Relaxed point defects in SnSbSe2Cl (Pnma)

Each is one defect in a periodic cell, named by the atoms that it adds and removes. Nearby atoms may have rearranged, and its site needn't be the most stable one. Unless it was free, the lattice is the bulk crystal's, which may come from another functional.

Sn in place of one Se atom (Cl12Sb12Se23Sn13, charge -1, atomic moments summing to 0.6 μB), relaxed in r2SCAN+rVV10:
60
Lattice="0 11.7789 0 0 0 11.8636 12.6251 0 0" pbc="T T T"
Sn 4.315 0.992 0.549
Sn 4.254 4.917 0.479
Sn 4.256 8.842 0.475
Se 10.981 0.971 0.635
Se 10.972 4.891 0.614
Se 10.974 8.832 0.616
Cl 6.714 4.986 1.23
Cl 6.716 8.757 1.22
Cl 6.734 0.988 1.453
Sb 12.038 6.858 2.047
Sb 12.06 2.938 2.052
Sb 12.058 10.78 2.055
Se 3.569 6.881 2.337
Se 3.614 2.971 2.363
Se 3.625 10.786 2.362
Se 9.926 2.925 3.592
Se 9.902 6.859 3.574
Se 9.925 10.793 3.597
Sb 5.77 3.055 3.931
Sb 5.687 6.883 3.939
Sb 5.783 10.706 3.925
Cl 0.409 0.979 4.511
Cl 0.388 4.912 4.468
Cl 0.391 8.82 4.464
Sn 10.589 4.894 5.433
Se 4.653 4.972 5.386
Se 4.659 8.799 5.386
Sn 10.593 8.821 5.436
Sn 10.597 0.971 5.469
Sn 4.638 0.986 5.593
Se 7.916 2.928 6.439
Se 7.92 6.859 6.447
Sn 2.053 2.918 6.524
Sn 2.046 6.878 6.52
Sn 2.056 10.842 6.518
Se 7.937 10.782 6.453
Cl 12.208 2.949 7.488
Cl 12.237 6.874 7.48
Cl 12.207 10.8 7.487
Sb 6.862 0.963 7.897
Sb 6.917 4.894 7.93
Sb 6.926 8.821 7.933
Se 2.61 0.99 8.424
Se 2.704 4.907 8.384
Se 2.711 8.853 8.378
Se 9.177 0.974 9.423
Se 9.095 4.889 9.399
Se 9.098 8.83 9.409
Sb 0.427 0.988 9.908
Sb 0.523 4.91 9.865
Sb 0.533 8.851 9.859
Cl 5.968 2.913 10.247
Cl 5.975 6.859 10.177
Cl 5.974 10.812 10.254
Sn 8.402 2.909 11.24
Sn 8.407 10.815 11.244
Se 1.526 2.946 11.34
Se 1.548 6.879 11.324
Sn 8.355 6.856 11.282
Se 1.532 10.809 11.34
